Relaxed surfaces of Co3Sn7 (Im-3m)

Miller indices refer to the conventional cell with roughly a = 9.3 Å. A slab's termination, or an adsorbate's site, needn't be the most stable one. Unless it was free, the lattice is the bulk crystal's, which may come from another functional.

A (211) slab (18 Co and 42 Sn atoms), relaxed in r2SCAN with the first 20 atoms held:
60
Lattice="7.9388 0 0 0 12.9641 0 0 0 24.5716" pbc="T T F"
Sn 2.709 0 10.882
Sn 7.876 0 10.882
Sn 1.323 3.241 10.882
Sn 1.323 9.723 10.882
Sn 3.969 4.862 11.818
Sn 3.969 8.103 11.818
Co 6.105 6.482 12.031
Sn 6.154 2.11 12.1
Sn 6.154 10.855 12.1
Co 3.458 2.246 12.179
Sn 0.861 6.482 12.189
Co 3.458 10.718 12.179
Sn 4.431 0 13.318
Co 1.834 4.236 13.328
Co 1.834 8.728 13.328
Sn 7.078 4.373 13.407
Sn 7.078 8.592 13.407
Co 7.127 0 13.476
Sn 1.323 1.621 13.689
Sn 1.323 11.344 13.689
Sn 6.846 3.13 7.151
Sn 0.163 6.482 7.211
Sn 5.085 6.482 7.179
Sn 6.846 9.834 7.151
Sn 6.269 0 8.084
Sn 1.423 1.735 8.112
Sn 3.36 4.395 8.119
Sn 3.36 8.569 8.119
Sn 1.423 11.229 8.112
Co 3.322 0 8.494
Co 0.815 4.303 8.589
Co 0.815 8.661 8.589
Sn 4.538 2.092 9.523
Sn 4.538 10.873 9.523
Sn 1.886 6.482 9.626
Co 7.177 2.273 9.673
Co 7.177 10.691 9.673
Sn 6.577 4.88 9.858
Co 4.493 6.482 9.864
Sn 6.577 8.084 9.858
Sn 3.941 3.207 14.532
Sn 3.941 9.758 14.532
Sn 2.562 6.482 14.553
Sn 5.43 6.482 14.697
Co 0.652 0 15.597
Co 6.051 4.223 15.824
Co 6.051 8.741 15.824
Sn 6.724 1.698 15.862
Sn 6.724 11.266 15.862
Sn 0.811 4.348 16.023
Sn 0.811 8.616 16.023
Sn 2.091 1.691 16.765
Co 4.488 2.388 16.808
Co 4.488 10.576 16.808
Sn 2.091 11.273 16.765
Co 2.037 6.482 16.981
Sn 4.623 0 17.349
Sn 3.962 4.794 17.35
Sn 6.986 6.482 17.299
Sn 3.962 8.17 17.35

A (211) slab (18 Co and 42 Sn atoms), relaxed in r2SCAN with the first 32 atoms held:
60
Lattice="7.9388 0 0 0 12.9641 0 0 0 24.5716" pbc="T T F"
Sn 6.846 3.13 5.901
Sn 5.085 6.482 5.929
Sn 6.846 9.834 5.901
Sn 0.163 6.482 5.961
Sn 6.269 0 6.834
Sn 1.423 1.735 6.862
Sn 3.36 4.395 6.869
Sn 3.36 8.569 6.869
Sn 1.423 11.229 6.862
Co 3.322 0 7.244
Co 0.815 4.303 7.339
Co 0.815 8.661 7.339
Sn 4.538 2.092 8.273
Sn 4.538 10.873 8.273
Co 7.177 2.273 8.423
Sn 1.886 6.482 8.376
Co 7.177 10.691 8.423
Sn 6.577 4.88 8.608
Co 4.493 6.482 8.614
Sn 6.577 8.084 8.608
Sn 2.709 0 9.632
Sn 7.876 0 9.632
Sn 1.323 3.241 9.632
Sn 1.323 9.723 9.632
Sn 3.969 4.862 10.568
Sn 3.969 8.103 10.568
Co 6.105 6.482 10.781
Sn 6.154 2.11 10.85
Co 3.458 2.246 10.929
Sn 0.861 6.482 10.939
Co 3.458 10.718 10.929
Sn 6.154 10.855 10.85
Co 1.836 4.224 12.07
Co 1.836 8.741 12.07
Sn 4.456 0 12.244
Co 7.156 0 12.167
Sn 7.155 4.38 12.228
Sn 7.155 8.584 12.228
Sn 1.326 1.631 12.405
Sn 1.326 11.333 12.405
Sn 3.952 3.216 13.277
Sn 2.555 6.482 13.316
Sn 3.952 9.748 13.277
Sn 5.428 6.482 13.428
Co 0.654 0 14.317
Sn 6.745 1.704 14.628
Co 6.066 4.228 14.591
Co 6.066 8.736 14.591
Sn 6.745 11.26 14.628
Sn 0.829 4.355 14.851
Sn 0.829 8.609 14.851
Sn 2.105 1.683 15.484
Sn 2.105 11.281 15.484
Co 4.498 2.385 15.55
Co 4.498 10.579 15.55
Co 2.073 6.482 15.754
Sn 4.638 0 16.113
Sn 3.987 4.789 16.116
Sn 6.946 6.482 16.061
Sn 3.987 8.175 16.116

A (211) slab (18 Co and 42 Sn atoms), relaxed in r2SCAN with the first 28 atoms held:
60
Lattice="7.9388 0 0 0 12.9641 0 0 0 24.5716" pbc="T T F"
Sn 4.623 0 5.973
Sn 3.962 4.794 5.972
Sn 6.986 6.482 6.023
Sn 3.962 8.17 5.972
Co 2.037 6.482 6.34
Co 4.488 2.388 6.514
Co 4.488 10.576 6.514
Sn 2.091 1.691 6.557
Sn 2.091 11.273 6.557
Sn 0.811 4.348 7.298
Sn 0.811 8.616 7.298
Sn 6.724 1.698 7.459
Co 6.051 4.223 7.498
Co 6.051 8.741 7.498
Sn 6.724 11.266 7.459
Co 0.652 0 7.724
Sn 5.43 6.482 8.625
Sn 3.941 3.207 8.79
Sn 2.562 6.482 8.769
Sn 3.941 9.758 8.79
Sn 1.323 1.621 9.632
Sn 1.323 11.344 9.632
Co 7.127 0 9.845
Sn 7.078 4.373 9.915
Sn 7.078 8.592 9.915
Sn 4.431 0 10.003
Co 1.834 4.236 9.994
Co 1.834 8.728 9.994
Sn 0.794 6.482 11.111
Co 3.47 2.238 11.18
Co 3.47 10.726 11.18
Sn 6.153 2.065 11.271
Co 6.084 6.482 11.276
Sn 6.153 10.899 11.271
Sn 3.961 4.819 11.537
Sn 3.961 8.145 11.537
Sn 2.69 0 12.378
Sn 1.32 3.232 12.409
Sn 1.32 9.732 12.409
Sn 7.775 0 12.662
Sn 6.564 4.887 13.467
Co 4.478 6.482 13.451
Sn 6.564 8.077 13.467
Co 7.156 2.297 13.687
Sn 1.863 6.482 13.659
Co 7.156 10.667 13.687
Sn 4.509 2.089 13.82
Sn 4.509 10.875 13.82
Co 0.807 4.307 14.716
Co 0.807 8.658 14.716
Co 3.281 0 14.805
Sn 1.407 1.75 15.207
Sn 3.345 4.417 15.191
Sn 3.345 8.547 15.191
Sn 1.407 11.214 15.207
Sn 6.142 0 15.377
Sn 0.166 6.482 16.098
Sn 6.847 3.168 16.197
Sn 5.074 6.482 16.155
Sn 6.847 9.796 16.197

A (211) slab with H added as an adsorbate (18 Co, 1 H and 42 Sn atoms), relaxed in r2SCAN with the first 32 atoms held:
61
Lattice="7.9388 0 0 0 12.9641 0 0 0 24.5716" pbc="T T F"
Sn 6.846 3.13 5.901
Sn 5.085 6.482 5.929
Sn 6.846 9.834 5.901
Sn 0.163 6.482 5.961
Sn 6.269 0 6.834
Sn 1.423 1.735 6.862
Sn 3.36 4.395 6.869
Sn 3.36 8.569 6.869
Sn 1.423 11.229 6.862
Co 3.322 0 7.244
Co 0.815 4.303 7.339
Co 0.815 8.661 7.339
Sn 4.538 2.092 8.273
Sn 4.538 10.873 8.273
Co 7.177 2.273 8.423
Sn 1.886 6.482 8.376
Co 7.177 10.691 8.423
Sn 6.577 4.88 8.608
Co 4.493 6.482 8.614
Sn 6.577 8.084 8.608
Sn 2.709 0 9.632
Sn 7.876 0 9.632
Sn 1.323 3.241 9.632
Sn 1.323 9.723 9.632
Sn 3.969 4.862 10.568
Sn 3.969 8.103 10.568
Co 6.105 6.482 10.781
Sn 6.154 2.11 10.85
Co 3.458 2.246 10.929
Sn 0.861 6.482 10.939
Co 3.458 10.718 10.929
Sn 6.154 10.855 10.85
Co 1.834 4.222 12.071
Co 1.837 8.733 12.083
Co 7.158 0.019 12.158
Sn 7.161 4.375 12.231
Sn 7.145 8.577 12.229
Sn 4.441 12.954 12.229
Sn 1.365 1.611 12.408
Sn 1.313 11.319 12.412
Sn 3.924 3.222 13.287
Sn 2.554 6.467 13.324
Sn 3.968 9.752 13.28
Sn 5.43 6.463 13.447
Co 0.672 12.933 14.322
Sn 6.64 1.557 14.358
Co 6.07 4.177 14.631
Co 6.064 8.724 14.603
Sn 6.782 11.223 14.719
Sn 0.827 8.606 14.846
Sn 0.799 4.347 14.88
Sn 2.093 1.701 15.489
Sn 2.123 11.272 15.494
Co 4.549 2.396 15.564
Co 4.507 10.584 15.565
Co 2.029 6.496 15.758
H 5.843 3.304 16.013
Sn 3.894 4.804 16.126
Sn 6.939 6.501 16.103
Sn 3.969 8.187 16.12
Sn 4.642 0.007 16.165

A (211) slab with H added as an adsorbate (18 Co, 1 H and 42 Sn atoms), relaxed in r2SCAN with the first 32 atoms held:
61
Lattice="7.9388 0 0 0 12.9641 0 0 0 24.5716" pbc="T T F"
Sn 6.846 3.13 5.901
Sn 5.085 6.482 5.929
Sn 6.846 9.834 5.901
Sn 0.163 6.482 5.961
Sn 6.269 0 6.834
Sn 1.423 1.735 6.862
Sn 3.36 4.395 6.869
Sn 3.36 8.569 6.869
Sn 1.423 11.229 6.862
Co 3.322 0 7.244
Co 0.815 4.303 7.339
Co 0.815 8.661 7.339
Sn 4.538 2.092 8.273
Sn 4.538 10.873 8.273
Co 7.177 2.273 8.423
Sn 1.886 6.482 8.376
Co 7.177 10.691 8.423
Sn 6.577 4.88 8.608
Co 4.493 6.482 8.614
Sn 6.577 8.084 8.608
Sn 2.709 0 9.632
Sn 7.876 0 9.632
Sn 1.323 3.241 9.632
Sn 1.323 9.723 9.632
Sn 3.969 4.862 10.568
Sn 3.969 8.103 10.568
Co 6.105 6.482 10.781
Sn 6.154 2.11 10.85
Co 3.458 2.246 10.929
Sn 0.861 6.482 10.939
Co 3.458 10.718 10.929
Sn 6.154 10.855 10.85
Co 1.834 4.216 12.057
Co 1.834 8.748 12.057
Sn 4.448 0 12.243
Co 7.153 0.001 12.171
Sn 7.157 4.385 12.229
Sn 7.158 8.58 12.23
Sn 1.325 1.629 12.404
Sn 1.324 11.334 12.404
Sn 3.947 3.219 13.278
Sn 2.542 6.482 13.326
Sn 3.947 9.744 13.279
Sn 5.42 6.482 13.417
Co 0.639 -0.001 14.316
Sn 6.726 1.698 14.624
Co 6.062 4.227 14.594
Co 6.061 8.736 14.594
Sn 6.728 11.263 14.628
Sn 0.823 4.351 14.86
Sn 0.822 8.611 14.864
Sn 2.103 1.667 15.478
Sn 2.104 11.296 15.476
Co 4.481 2.384 15.559
Co 4.482 10.579 15.559
Co 2.042 6.48 15.845
Sn 3.929 4.776 16.118
Sn 6.954 6.48 16.071
Sn 3.929 8.186 16.119
Sn 4.649 -0.001 16.162
H 1.611 6.465 17.28

A (211) slab with H added as an adsorbate (18 Co, 1 H and 42 Sn atoms), relaxed in r2SCAN with the first 28 atoms held:
61
Lattice="7.9388 0 0 0 12.9641 0 0 0 24.5716" pbc="T T F"
Sn 4.623 0 5.973
Sn 3.962 4.794 5.972
Sn 6.986 6.482 6.023
Sn 3.962 8.17 5.972
Co 2.037 6.482 6.34
Co 4.488 2.388 6.514
Co 4.488 10.576 6.514
Sn 2.091 1.691 6.557
Sn 2.091 11.273 6.557
Sn 0.811 4.348 7.298
Sn 0.811 8.616 7.298
Sn 6.724 1.698 7.459
Co 6.051 4.223 7.498
Co 6.051 8.741 7.498
Sn 6.724 11.266 7.459
Co 0.652 0 7.724
Sn 5.43 6.482 8.625
Sn 3.941 3.207 8.79
Sn 2.562 6.482 8.769
Sn 3.941 9.758 8.79
Sn 1.323 1.621 9.632
Sn 1.323 11.344 9.632
Co 7.127 0 9.845
Sn 7.078 4.373 9.915
Sn 7.078 8.592 9.915
Sn 4.431 0 10.003
Co 1.834 4.236 9.994
Co 1.834 8.728 9.994
Sn 0.798 6.482 11.12
Co 3.483 2.243 11.174
Co 3.483 10.721 11.174
Sn 6.185 2.036 11.272
Co 6.089 6.482 11.273
Sn 6.185 10.928 11.272
Sn 3.972 4.82 11.538
Sn 3.972 8.144 11.538
Sn 2.662 0 12.397
Sn 1.328 3.244 12.399
Sn 1.328 9.72 12.399
Sn 7.751 0 12.822
Sn 6.567 4.897 13.471
Co 4.48 6.482 13.455
Sn 6.567 8.067 13.471
Co 7.166 2.34 13.671
Sn 1.871 6.482 13.677
Co 7.166 10.624 13.671
Sn 4.52 2.061 13.796
Sn 4.52 10.903 13.796
Co 0.815 4.299 14.73
Co 0.815 8.665 14.73
Co 3.293 0 14.907
Sn 1.43 1.765 15.184
Sn 3.366 4.402 15.181
Sn 3.366 8.562 15.181
Sn 1.43 11.199 15.184
Sn 5.835 0 15.707
Sn 0.143 6.482 16.094
Sn 6.812 3.142 16.174
Sn 5.062 6.482 16.176
Sn 6.812 9.822 16.174
H 3.706 0 16.383

A (211) slab with CO added as an adsorbate (1 C, 18 Co, 1 O and 42 Sn atoms), relaxed in r2SCAN with the first 32 atoms held:
62
Lattice="7.9388 0 0 0 12.9641 0 0 0 24.5716" pbc="T T F"
Sn 6.846 3.13 5.901
Sn 5.085 6.482 5.929
Sn 6.846 9.834 5.901
Sn 0.163 6.482 5.961
Sn 6.269 0 6.834
Sn 1.423 1.735 6.862
Sn 3.36 4.395 6.869
Sn 3.36 8.569 6.869
Sn 1.423 11.229 6.862
Co 3.322 0 7.244
Co 0.815 4.303 7.339
Co 0.815 8.661 7.339
Sn 4.538 2.092 8.273
Sn 4.538 10.873 8.273
Co 7.177 2.273 8.423
Sn 1.886 6.482 8.376
Co 7.177 10.691 8.423
Sn 6.577 4.88 8.608
Co 4.493 6.482 8.614
Sn 6.577 8.084 8.608
Sn 2.709 0 9.632
Sn 7.876 0 9.632
Sn 1.323 3.241 9.632
Sn 1.323 9.723 9.632
Sn 3.969 4.862 10.568
Sn 3.969 8.103 10.568
Co 6.105 6.482 10.781
Sn 6.154 2.11 10.85
Co 3.458 2.246 10.929
Sn 0.861 6.482 10.939
Co 3.458 10.718 10.929
Sn 6.154 10.855 10.85
Co 1.838 4.225 12.065
Co 1.837 8.738 12.065
Sn 4.445 -0.001 12.239
Sn 7.173 4.377 12.24
Sn 7.172 8.586 12.24
Co 7.144 12.963 12.172
Sn 1.319 1.63 12.406
Sn 1.319 11.332 12.406
Sn 3.936 3.22 13.278
Sn 3.936 9.742 13.278
Sn 2.518 6.481 13.39
Sn 5.379 6.48 13.358
Co 0.631 -0.001 14.318
Sn 6.708 1.694 14.601
Co 6.063 4.231 14.58
Co 6.065 8.729 14.58
Sn 6.706 11.269 14.597
Sn 0.791 4.373 14.922
Sn 0.791 8.589 14.922
Sn 2.086 1.684 15.47
Co 4.472 2.359 15.549
Co 4.471 10.6 15.549
Sn 2.084 11.276 15.473
Co 2.104 6.481 15.96
Sn 6.742 6.481 16.025
Sn 3.991 4.734 16.123
Sn 3.991 8.226 16.123
Sn 4.642 12.961 16.176
C 1.661 6.482 17.645
O 1.405 6.481 18.77

A (211) slab with CO added as an adsorbate (1 C, 18 Co, 1 O and 42 Sn atoms), relaxed in r2SCAN with the first 28 atoms held:
62
Lattice="7.9388 0 0 0 12.9641 0 0 0 24.5716" pbc="T T F"
Sn 4.623 0 5.973
Sn 3.962 4.794 5.972
Sn 6.986 6.482 6.023
Sn 3.962 8.17 5.972
Co 2.037 6.482 6.34
Co 4.488 2.388 6.514
Co 4.488 10.576 6.514
Sn 2.091 1.691 6.557
Sn 2.091 11.273 6.557
Sn 0.811 4.348 7.298
Sn 0.811 8.616 7.298
Sn 6.724 1.698 7.459
Co 6.051 4.223 7.498
Co 6.051 8.741 7.498
Sn 6.724 11.266 7.459
Co 0.652 0 7.724
Sn 5.43 6.482 8.625
Sn 3.941 3.207 8.79
Sn 2.562 6.482 8.769
Sn 3.941 9.758 8.79
Sn 1.323 1.621 9.632
Sn 1.323 11.344 9.632
Co 7.127 0 9.845
Sn 7.078 4.373 9.915
Sn 7.078 8.592 9.915
Sn 4.431 0 10.003
Co 1.834 4.236 9.994
Co 1.834 8.728 9.994
Co 3.449 2.214 11.083
Sn 0.82 6.482 11.108
Co 3.449 10.75 11.083
Co 6.113 6.482 11.276
Sn 6.07 2.082 11.4
Sn 6.07 10.882 11.4
Sn 4 4.784 11.556
Sn 4 8.18 11.556
Sn 1.409 3.182 12.407
Sn 1.409 9.782 12.407
Sn 2.888 0 12.538
Sn 7.912 0 12.515
Sn 6.65 4.868 13.466
Co 4.553 6.482 13.456
Sn 6.65 8.096 13.466
Co 7.258 2.291 13.701
Sn 1.901 6.482 13.654
Co 7.258 10.673 13.701
Sn 4.825 1.9 14.319
Sn 4.825 11.064 14.319
Co 0.916 4.301 14.718
Co 0.916 8.663 14.718
Co 3.296 0 15.105
Sn 3.496 4.434 15.082
Sn 3.496 8.531 15.082
Sn 1.506 1.822 15.242
Sn 1.506 11.142 15.242
Sn 6.986 0 15.547
Sn 0.258 6.482 16.134
Sn 5.143 6.482 16.229
Sn 7.031 3.259 16.318
Sn 7.031 9.705 16.318
C 3.707 0 16.796
O 3.965 0 17.92

A (211) slab (18 Co and 42 Sn atoms), relaxed in r2SCAN with the first 28 atoms held:
60
Lattice="7.9388 0 0 0 12.9641 0 0 0 24.5716" pbc="T T F"
Sn 4.623 0 5.973
Sn 3.962 4.794 5.972
Sn 6.986 6.482 6.023
Sn 3.962 8.17 5.972
Co 2.037 6.482 6.34
Co 4.488 2.388 6.514
Co 4.488 10.576 6.514
Sn 2.091 1.691 6.557
Sn 2.091 11.273 6.557
Sn 0.811 4.348 7.298
Sn 0.811 8.616 7.298
Sn 6.724 1.698 7.459
Co 6.051 4.223 7.498
Co 6.051 8.741 7.498
Sn 6.724 11.266 7.459
Co 0.652 0 7.724
Sn 5.43 6.482 8.625
Sn 3.941 3.207 8.79
Sn 2.562 6.482 8.769
Sn 3.941 9.758 8.79
Sn 1.323 1.621 9.632
Sn 1.323 11.344 9.632
Co 7.127 0 9.845
Sn 7.078 4.373 9.915
Sn 7.078 8.592 9.915
Sn 4.431 0 10.003
Co 1.834 4.236 9.994
Co 1.834 8.728 9.994
Co 3.45 2.213 11.09
Sn 0.816 6.482 11.104
Co 3.45 10.751 11.09
Co 6.106 6.482 11.274
Sn 6.077 2.085 11.401
Sn 6.077 10.88 11.401
Sn 3.989 4.785 11.553
Sn 3.989 8.179 11.553
Sn 1.405 3.184 12.417
Sn 1.405 9.78 12.417
Sn 2.853 0 12.478
Sn 7.88 0 12.57
Co 4.545 6.482 13.444
Sn 6.636 4.869 13.467
Sn 6.636 8.095 13.467
Sn 1.897 6.482 13.647
Co 7.257 2.297 13.726
Co 7.257 10.668 13.726
Sn 4.798 1.912 14.291
Sn 4.798 11.052 14.291
Co 0.902 4.305 14.715
Co 0.902 8.659 14.715
Co 3.262 0 14.92
Sn 3.474 4.432 15.088
Sn 3.474 8.532 15.088
Sn 1.497 1.792 15.266
Sn 1.497 11.172 15.266
Sn 6.838 0 15.594
Sn 0.253 6.482 16.127
Sn 5.135 6.482 16.202
Sn 7.017 3.275 16.311
Sn 7.017 9.689 16.311

A (111) slab (24 Co and 56 Sn atoms), relaxed in r2SCAN:
80
Lattice="12.9641 0 0 6.482 11.2272 0 0 0 24.7398" pbc="T T F"
Sn 0 0 7.112
Sn 12.964 5.233 7.856
Sn 11.014 8.611 7.856
Sn 14.914 8.611 7.856
Co 2.305 1.331 8.234
Co 10.659 1.331 8.234
Co 6.482 8.566 8.234
Sn 4.836 0.722 8.411
Sn 8.128 0.722 8.411
Sn 3.044 3.827 8.411
Sn 9.92 3.827 8.411
Sn 4.689 6.678 8.411
Sn 8.275 6.678 8.411
Sn 12.964 2.43 8.82
Sn 8.586 10.012 8.82
Sn 17.342 10.012 8.82
Co 10.768 6.217 9.026
Co 15.16 6.217 9.026
Co 12.964 10.02 9.026
Sn 6.482 3.742 9.157
Sn 12.964 7.485 9.727
Co 6.482 1.114 10.53
Co 4.206 5.056 10.53
Co 8.758 5.056 10.53
Sn 2.133 1.232 10.723
Sn 10.831 1.232 10.723
Sn 6.482 8.764 10.723
Sn 11.35 4.666 11.04
Sn 14.579 4.666 11.04
Sn 9.716 7.496 11.04
Sn 16.212 7.496 11.04
Sn 11.33 10.292 11.04
Sn 14.598 10.292 11.04
Sn 4.535 2.618 11.369
Sn 8.429 2.618 11.369
Sn 6.482 5.991 11.369
Co 12.964 2.605 11.601
Co 8.738 9.925 11.601
Co 17.19 9.925 11.601
Sn 0 0 12.27
Sn 12.964 7.485 12.47
Co 12.964 4.88 13.138
Co 10.708 8.787 13.138
Co 15.22 8.787 13.138
Sn 6.482 1.494 13.371
Sn 4.535 4.866 13.371
Sn 8.429 4.866 13.371
Sn 11.35 2.818 13.7
Sn 14.579 2.818 13.7
Sn 8.116 8.42 13.7
Sn 17.812 8.42 13.7
Sn 9.73 11.216 13.7
Sn 16.198 11.216 13.7
Sn 10.831 6.253 14.017
Sn 15.097 6.253 14.017
Sn 12.964 9.948 14.017
Co 4.206 2.428 14.21
Co 8.758 2.428 14.21
Co 6.482 6.371 14.21
Sn 0 0 15.013
Sn 6.482 3.742 15.583
Co 2.196 1.268 15.714
Co 10.768 1.268 15.714
Co 6.482 8.692 15.714
Sn 12.964 5.055 15.92
Sn 10.86 8.7 15.92
Sn 15.068 8.7 15.92
Sn 4.689 0.807 16.329
Sn 8.275 0.807 16.329
Sn 3.044 3.658 16.329
Sn 9.92 3.658 16.329
Sn 4.836 6.762 16.329
Sn 8.128 6.762 16.329
Co 10.659 6.154 16.505
Co 15.269 6.154 16.505
Co 12.964 10.146 16.505
Sn 12.964 2.252 16.884
Sn 8.432 10.101 16.884
Sn 17.496 10.101 16.884
Sn 12.964 7.485 17.628

A (111) slab with H added as an adsorbate (24 Co, 1 H and 56 Sn atoms), relaxed in r2SCAN with the first 40 atoms held:
81
Lattice="12.9641 0 0 6.482 11.2272 0 0 0 24.7398" pbc="T T F"
Sn 0 0 5.862
Sn 12.964 5.233 6.606
Sn 11.014 8.611 6.606
Sn 14.914 8.611 6.606
Co 2.305 1.331 6.984
Co 10.659 1.331 6.984
Co 6.482 8.566 6.984
Sn 4.836 0.722 7.161
Sn 8.128 0.722 7.161
Sn 3.044 3.827 7.161
Sn 9.92 3.827 7.161
Sn 4.689 6.678 7.161
Sn 8.275 6.678 7.161
Sn 12.964 2.43 7.57
Sn 8.586 10.012 7.57
Sn 17.342 10.012 7.57
Co 10.768 6.217 7.776
Co 15.16 6.217 7.776
Co 12.964 10.02 7.776
Sn 6.482 3.742 7.907
Sn 12.964 7.485 8.477
Co 6.482 1.114 9.28
Co 4.206 5.056 9.28
Co 8.758 5.056 9.28
Sn 2.133 1.232 9.473
Sn 10.831 1.232 9.473
Sn 6.482 8.764 9.473
Sn 11.35 4.666 9.79
Sn 14.579 4.666 9.79
Sn 9.716 7.496 9.79
Sn 16.212 7.496 9.79
Sn 11.33 10.292 9.79
Sn 14.598 10.292 9.79
Sn 4.535 2.618 10.119
Sn 8.429 2.618 10.119
Sn 6.482 5.991 10.119
Co 12.964 2.605 10.351
Co 8.738 9.925 10.351
Co 17.19 9.925 10.351
Sn 0 0 11.02
Sn 12.948 7.475 11.22
Co 12.97 4.882 11.881
Co 10.714 8.792 11.882
Co 15.22 8.788 11.879
Sn 6.487 1.505 12.128
Sn 4.548 4.864 12.129
Sn 8.431 4.867 12.102
Sn 11.349 2.825 12.443
Sn 14.577 2.817 12.443
Sn 8.121 8.415 12.443
Sn 9.726 11.215 12.444
Sn 17.807 8.422 12.454
Sn 16.199 11.208 12.455
Sn 10.815 6.246 12.792
Sn 15.107 6.256 12.751
Sn 12.97 9.955 12.751
Co 4.21 2.43 12.968
Co 8.764 2.432 12.982
Co 6.49 6.371 12.985
Sn 0.001 0.004 13.761
Sn 6.5 3.752 14.327
Co 2.198 1.268 14.459
Co 10.762 1.277 14.468
Co 6.488 8.683 14.467
Sn 12.974 5.069 14.646
Sn 10.88 8.701 14.653
Sn 15.015 8.669 14.668
Sn 4.684 0.803 15.078
Sn 8.27 0.804 15.087
Sn 3.035 3.653 15.079
Sn 9.971 3.686 15.109
Sn 4.832 6.761 15.089
Sn 8.179 6.79 15.112
Co 15.27 6.14 15.247
Co 12.953 10.156 15.246
Co 10.669 6.157 15.351
Sn 12.97 2.251 15.636
Sn 8.433 10.106 15.633
Sn 17.478 10.089 15.594
Sn 12.871 7.424 16.499
H 10.914 6.291 16.85

A (111) slab with H added as an adsorbate (24 Co, 1 H and 56 Sn atoms), relaxed in r2SCAN with the first 40 atoms held:
81
Lattice="12.9641 0 0 6.482 11.2272 0 0 0 24.7398" pbc="T T F"
Sn 0 0 5.862
Sn 12.964 5.233 6.606
Sn 11.014 8.611 6.606
Sn 14.914 8.611 6.606
Co 2.305 1.331 6.984
Co 10.659 1.331 6.984
Co 6.482 8.566 6.984
Sn 4.836 0.722 7.161
Sn 8.128 0.722 7.161
Sn 3.044 3.827 7.161
Sn 9.92 3.827 7.161
Sn 4.689 6.678 7.161
Sn 8.275 6.678 7.161
Sn 12.964 2.43 7.57
Sn 8.586 10.012 7.57
Sn 17.342 10.012 7.57
Co 10.768 6.217 7.776
Co 15.16 6.217 7.776
Co 12.964 10.02 7.776
Sn 6.482 3.742 7.907
Sn 12.964 7.485 8.477
Co 6.482 1.114 9.28
Co 4.206 5.056 9.28
Co 8.758 5.056 9.28
Sn 2.133 1.232 9.473
Sn 10.831 1.232 9.473
Sn 6.482 8.764 9.473
Sn 11.35 4.666 9.79
Sn 14.579 4.666 9.79
Sn 9.716 7.496 9.79
Sn 16.212 7.496 9.79
Sn 11.33 10.292 9.79
Sn 14.598 10.292 9.79
Sn 4.535 2.618 10.119
Sn 8.429 2.618 10.119
Sn 6.482 5.991 10.119
Co 12.964 2.605 10.351
Co 8.738 9.925 10.351
Co 17.19 9.925 10.351
Sn 0 0 11.02
Sn 12.964 7.474 11.218
Co 12.964 4.862 11.919
Co 10.709 8.786 11.888
Co 15.219 8.786 11.888
Sn 6.482 1.491 12.115
Sn 4.535 4.873 12.116
Sn 8.429 4.873 12.116
Sn 1.635 2.821 12.411
Sn 11.329 2.821 12.411
Sn 9.731 11.211 12.445
Sn 16.197 11.211 12.445
Sn 8.117 8.421 12.45
Sn 17.812 8.421 12.45
Sn 10.831 6.252 12.772
Sn 15.097 6.252 12.772
Sn 12.964 9.946 12.758
Co 4.21 2.43 12.948
Co 8.754 2.43 12.948
Co 6.482 6.376 12.983
Sn 12.964 0.017 13.766
Sn 6.482 3.738 14.311
Co 2.193 1.292 14.445
Co 10.771 1.292 14.445
Co 6.482 8.708 14.469
Sn 12.964 5.03 14.699
Sn 10.873 8.701 14.676
Sn 15.055 8.701 14.676
Sn 4.684 0.826 15.092
Sn 8.28 0.826 15.092
Sn 3.027 3.66 15.084
Sn 9.937 3.66 15.084
Sn 4.83 6.783 15.094
Sn 8.134 6.783 15.094
Co 12.964 10.169 15.246
Co 10.655 6.159 15.254
Co 15.274 6.159 15.254
Sn 8.439 10.13 15.622
Sn 17.489 10.13 15.622
Sn 12.964 2.261 15.66
Sn 12.964 7.469 16.394
H 12.964 2.088 17.39

A (111) slab with CO added as an adsorbate (1 C, 24 Co, 1 O and 56 Sn atoms), relaxed in r2SCAN with the first 40 atoms held:
82
Lattice="12.9641 0 0 6.482 11.2272 0 0 0 24.7398" pbc="T T F"
Sn 0 0 5.862
Sn 12.964 5.233 6.606
Sn 11.014 8.611 6.606
Sn 14.914 8.611 6.606
Co 2.305 1.331 6.984
Co 10.659 1.331 6.984
Co 6.482 8.566 6.984
Sn 4.836 0.722 7.161
Sn 8.128 0.722 7.161
Sn 3.044 3.827 7.161
Sn 9.92 3.827 7.161
Sn 4.689 6.678 7.161
Sn 8.275 6.678 7.161
Sn 12.964 2.43 7.57
Sn 8.586 10.012 7.57
Sn 17.342 10.012 7.57
Co 10.768 6.217 7.776
Co 15.16 6.217 7.776
Co 12.964 10.02 7.776
Sn 6.482 3.742 7.907
Sn 12.964 7.485 8.477
Co 6.482 1.114 9.28
Co 4.206 5.056 9.28
Co 8.758 5.056 9.28
Sn 2.133 1.232 9.473
Sn 10.831 1.232 9.473
Sn 6.482 8.764 9.473
Sn 11.35 4.666 9.79
Sn 14.579 4.666 9.79
Sn 9.716 7.496 9.79
Sn 16.212 7.496 9.79
Sn 11.33 10.292 9.79
Sn 14.598 10.292 9.79
Sn 4.535 2.618 10.119
Sn 8.429 2.618 10.119
Sn 6.482 5.991 10.119
Co 12.964 2.605 10.351
Co 8.738 9.925 10.351
Co 17.19 9.925 10.351
Sn 0 0 11.02
Sn 12.959 7.482 11.224
Co 12.948 4.884 11.829
Co 10.704 8.771 11.829
Co 15.218 8.786 11.842
Sn 6.492 1.424 12.087
Sn 4.479 4.91 12.087
Sn 8.519 4.919 12.063
Sn 9.712 0.033 12.413
Sn 4.885 8.395 12.413
Sn 14.575 2.838 12.462
Sn 11.373 2.876 12.464
Sn 8.177 8.411 12.464
Sn 9.745 11.204 12.462
Co 8.748 2.43 12.922
Sn 14.972 6.148 12.886
Co 6.478 6.361 12.923
Sn 12.81 9.893 12.887
Co 4.225 2.439 12.964
Sn 10.901 6.294 12.972
Sn 19.41 11.206 13.764
Sn 6.501 3.753 14.195
Sn 15.244 8.801 14.414
Co 2.21 1.276 14.476
Co 10.789 1.305 14.462
Co 6.525 8.691 14.462
Sn 9.815 3.611 15.039
Sn 8.035 6.694 15.039
Sn 4.748 0.825 15.079
Sn 8.345 0.757 15.133
Sn 3.088 3.7 15.079
Sn 4.828 6.849 15.133
Sn 12.923 5.368 15.306
Sn 11.111 8.507 15.307
Co 15.3 6.25 15.375
Co 13.063 10.125 15.376
Sn 12.986 2.365 15.465
Sn 8.541 10.063 15.465
Co 10.462 6.039 15.556
Sn 17.564 10.141 15.783
Sn 13.92 8.035 16.791
C 10.451 6.031 17.29
O 10.456 6.032 18.444
